Relaxed surfaces of NaN11Ti2Nb6Mg2 (R-3m)

Miller indices refer to the conventional cell with roughly a = 3.0 Å, c = 87.5 Å. A slab's termination, or an adsorbate's site, needn't be the most stable one. Unless it was free, the lattice is the bulk crystal's, which may come from another functional.

A (0001) slab (4 Mg, 22 N, 2 Na, 12 Nb and 4 Ti atoms), relaxed in r2SCAN:
44
Lattice="3.0022 0 0 0 5.2 0 0 0 44.3942" pbc="T T F"
Na 0 5.175 7.577
N 1.501 0.856 9.146
N 0 3.488 9.192
Ti 0 1.761 10.044
Ti 1.501 4.327 10.131
N 1.501 2.596 11.443
N 0 0.009 11.46
Nb 1.501 0.868 12.799
Nb 0 3.469 12.801
N 0 0.002 14.096
N 1.501 2.601 14.094
Mg 0 1.735 15.405
Mg 1.501 4.335 15.406
N 1.501 0.868 16.762
N 0 3.467 16.762
Nb 0 0.001 18.036
Nb 1.501 2.601 18.036
N 1.501 0.867 19.459
N 0 3.467 19.459
Nb 0 1.734 20.812
Nb 1.501 4.334 20.812
N 1.501 0.867 22.197
N 0 3.467 22.197
Nb 0 0 23.582
Nb 1.501 2.6 23.582
N 1.501 0.866 24.935
N 0 3.466 24.935
Nb 0 1.733 26.358
Nb 1.501 4.333 26.358
N 1.501 0.866 27.632
N 0 3.466 27.632
Mg 1.501 2.599 28.989
Mg 0 5.199 28.989
N 0 1.731 30.298
N 1.501 4.332 30.3
Nb 1.501 0.865 31.595
Nb 0 3.465 31.593
N 0 1.725 32.935
N 1.501 4.337 32.951
Ti 1.501 2.606 34.263
Ti 0 5.173 34.35
N 1.501 0.877 35.248
N 0 3.446 35.202
Na 0 1.758 36.817

A (0001) slab with O added as an adsorbate (8 Mg, 44 N, 4 Na, 24 Nb, 1 O and 8 Ti atoms), relaxed in r2SCAN with the first 46 atoms held:
89
Lattice="3.0022 5.2 0 -3.0022 5.2 0 0 0 44.3942" pbc="T T F"
Na 0 5.175 6.327
Na 0 10.375 6.327
N 0 3.488 7.942
N -1.501 6.056 7.896
N 1.501 6.056 7.896
N 0 8.688 7.942
Ti 0 1.761 8.794
Ti 0 6.961 8.794
Ti -1.501 4.327 8.881
Ti 1.501 4.327 8.881
N 0 0.009 10.21
N 0 5.209 10.21
N -1.501 7.796 10.193
N 1.501 7.796 10.193
Nb -1.501 6.068 11.549
Nb 1.501 6.068 11.549
Nb 0 3.469 11.551
Nb 0 8.669 11.551
N 0 0.002 12.846
N -1.501 2.601 12.844
N 1.501 2.601 12.844
N 0 5.202 12.846
Mg 0 1.735 14.155
Mg -1.501 4.335 14.156
Mg 1.501 4.335 14.156
Mg 0 6.935 14.155
N 0 3.467 15.512
N -1.501 6.068 15.512
N 1.501 6.068 15.512
N 0 8.667 15.512
Nb 0 0.001 16.786
Nb -1.501 2.601 16.786
Nb 1.501 2.601 16.786
Nb 0 5.201 16.786
N 0 3.467 18.209
N -1.501 6.067 18.209
N 1.501 6.067 18.209
N 0 8.667 18.209
Nb 0 1.734 19.562
Nb -1.501 4.334 19.562
Nb 1.501 4.334 19.562
Nb 0 6.934 19.562
N 0 3.467 20.947
N -1.501 6.067 20.947
N 1.501 6.067 20.947
N 0 8.667 20.947
Nb 0 0 22.333
Nb -1.501 2.6 22.332
Nb 1.501 2.6 22.332
Nb 0 5.2 22.332
N 0 3.467 23.685
N -1.501 6.066 23.686
N 1.502 6.066 23.686
N 0 8.667 23.686
Nb 0.001 1.735 25.11
Nb -1.499 4.332 25.11
Nb 1.501 4.333 25.11
Nb 0.001 6.933 25.107
N 0.001 3.466 26.382
N -1.498 6.068 26.385
N 1.499 6.067 26.384
N 0 8.664 26.384
Mg -3.001 5.199 27.731
Mg 0 5.21 27.74
Mg -1.491 7.794 27.74
Mg 1.492 7.794 27.741
N -0.003 1.727 29.036
N -1.507 4.33 29.037
N 1.507 4.336 29.033
N 0.006 6.936 29.105
Nb 0.006 3.469 30.298
Nb -1.549 6.037 30.383
Nb 1.539 6.021 30.393
Nb -0.019 8.718 30.394
N -0.033 1.814 31.589
N -1.448 4.255 31.594
N 1.427 4.286 31.63
N 0.004 6.937 31.705
Ti 1.459 2.584 33.074
Ti -0.019 5.156 33.06
Ti 1.429 7.771 33.121
N -1.532 6.035 33.835
N -0.038 3.444 33.951
N 1.366 6.092 34.109
N -0.052 8.496 34.155
Ti 2.978 5.176 34.636
Na -0.492 6.543 35.774
Na -0.568 2.544 36.003
O -2.685 5.638 36.324

A (0001) slab with O added as an adsorbate (8 Mg, 44 N, 4 Na, 24 Nb, 1 O and 8 Ti atoms), relaxed in r2SCAN with the first 46 atoms held:
89
Lattice="3.0022 5.2 0 -3.0022 5.2 0 0 0 44.3942" pbc="T T F"
Na 0 5.175 6.327
Na 0 10.375 6.327
N 0 3.488 7.942
N -1.501 6.056 7.896
N 1.501 6.056 7.896
N 0 8.688 7.942
Ti 0 1.761 8.794
Ti 0 6.961 8.794
Ti -1.501 4.327 8.881
Ti 1.501 4.327 8.881
N 0 0.009 10.21
N 0 5.209 10.21
N -1.501 7.796 10.193
N 1.501 7.796 10.193
Nb -1.501 6.068 11.549
Nb 1.501 6.068 11.549
Nb 0 3.469 11.551
Nb 0 8.669 11.551
N 0 0.002 12.846
N -1.501 2.601 12.844
N 1.501 2.601 12.844
N 0 5.202 12.846
Mg 0 1.735 14.155
Mg -1.501 4.335 14.156
Mg 1.501 4.335 14.156
Mg 0 6.935 14.155
N 0 3.467 15.512
N -1.501 6.068 15.512
N 1.501 6.068 15.512
N 0 8.667 15.512
Nb 0 0.001 16.786
Nb -1.501 2.601 16.786
Nb 1.501 2.601 16.786
Nb 0 5.201 16.786
N 0 3.467 18.209
N -1.501 6.067 18.209
N 1.501 6.067 18.209
N 0 8.667 18.209
Nb 0 1.734 19.562
Nb -1.501 4.334 19.562
Nb 1.501 4.334 19.562
Nb 0 6.934 19.562
N 0 3.467 20.947
N -1.501 6.067 20.947
N 1.501 6.067 20.947
N 0 8.667 20.947
Nb -1.501 2.599 22.332
Nb 1.501 2.599 22.332
Nb 0 5.199 22.332
Nb 0 10.399 22.333
N 0 3.465 23.685
N -1.502 6.064 23.685
N 1.502 6.064 23.685
N 0 8.665 23.685
Nb 0 1.731 25.109
Nb -1.5 4.329 25.109
Nb 1.5 4.329 25.109
Nb 0 6.93 25.106
N 0 3.463 26.381
N -1.499 6.063 26.383
N 1.499 6.063 26.383
N 0 8.66 26.383
Mg 0 5.205 27.737
Mg -1.492 7.789 27.736
Mg 1.492 7.789 27.736
Mg 0 10.393 27.73
N 0 1.72 29.031
N -1.505 4.328 29.036
N 1.505 4.328 29.036
N 0 6.928 29.105
Nb 0 3.458 30.297
Nb -1.551 6.03 30.386
Nb 1.551 6.03 30.386
Nb 0 8.715 30.393
N 0 1.805 31.597
N -1.431 4.271 31.609
N 1.431 4.271 31.609
N 0 6.93 31.706
Ti 0 5.15 33.045
Ti -1.487 7.764 33.105
Ti 1.487 7.764 33.105
N 0 3.444 33.946
N -1.449 6.058 33.981
N 1.449 6.058 33.981
N 0 8.486 34.146
Ti 0 10.36 34.651
Na 0 6.571 35.724
Na 0 2.585 36.053
O 0 0.36 36.378

A (0001) slab (8 Mg, 44 N, 4 Na, 24 Nb and 8 Ti atoms), relaxed in r2SCAN with the first 46 atoms held:
88
Lattice="3.0022 5.2 0 -3.0022 5.2 0 0 0 44.3942" pbc="T T F"
Na 0 5.175 6.327
Na 0 10.375 6.327
N 0 3.488 7.942
N -1.501 6.056 7.896
N 1.501 6.056 7.896
N 0 8.688 7.942
Ti 0 1.761 8.794
Ti 0 6.961 8.794
Ti -1.501 4.327 8.881
Ti 1.501 4.327 8.881
N 0 0.009 10.21
N 0 5.209 10.21
N -1.501 7.796 10.193
N 1.501 7.796 10.193
Nb -1.501 6.068 11.549
Nb 1.501 6.068 11.549
Nb 0 3.469 11.551
Nb 0 8.669 11.551
N 0 0.002 12.846
N -1.501 2.601 12.844
N 1.501 2.601 12.844
N 0 5.202 12.846
Mg 0 1.735 14.155
Mg -1.501 4.335 14.156
Mg 1.501 4.335 14.156
Mg 0 6.935 14.155
N 0 3.467 15.512
N -1.501 6.068 15.512
N 1.501 6.068 15.512
N 0 8.667 15.512
Nb 0 0.001 16.786
Nb -1.501 2.601 16.786
Nb 1.501 2.601 16.786
Nb 0 5.201 16.786
N 0 3.467 18.209
N -1.501 6.067 18.209
N 1.501 6.067 18.209
N 0 8.667 18.209
Nb 0 1.734 19.562
Nb -1.501 4.334 19.562
Nb 1.501 4.334 19.562
Nb 0 6.934 19.562
N 0 3.467 20.947
N -1.501 6.067 20.947
N 1.501 6.067 20.947
N 0 8.667 20.947
Nb -0.001 0.002 22.333
Nb -1.503 2.602 22.333
Nb 1.5 2.602 22.333
Nb -0.002 5.202 22.333
N -0.003 3.47 23.687
N -1.504 6.07 23.686
N 1.498 6.07 23.686
N -0.003 8.67 23.686
Nb -0.005 1.738 25.109
Nb -1.506 4.338 25.109
Nb 1.496 4.338 25.109
Nb -0.005 6.938 25.109
N -0.006 3.473 26.385
N -1.507 6.073 26.385
N 1.495 6.073 26.385
N -0.006 8.673 26.385
Mg 1.493 2.609 27.738
Mg -0.008 5.209 27.738
Mg 2.994 5.209 27.738
Mg 1.493 7.809 27.738
N -0.01 1.744 29.051
N -1.511 4.345 29.053
N 1.491 4.345 29.053
N -0.01 6.944 29.051
Nb -0.011 3.479 30.344
Nb -1.513 6.079 30.346
Nb 1.49 6.079 30.346
Nb -0.011 8.68 30.344
N -0.012 1.739 31.686
N -1.513 4.352 31.702
N 1.489 4.352 31.702
N -0.012 6.94 31.686
Ti -1.516 2.625 33.012
Ti 1.487 2.626 33.012
Ti -0.015 5.191 33.103
Ti 2.988 5.192 33.108
N -0.013 3.463 33.95
N -1.516 6.094 34
N 1.487 6.094 33.999
N -0.014 8.661 33.953
Na -0.016 1.792 35.567
Na -0.015 6.971 35.568
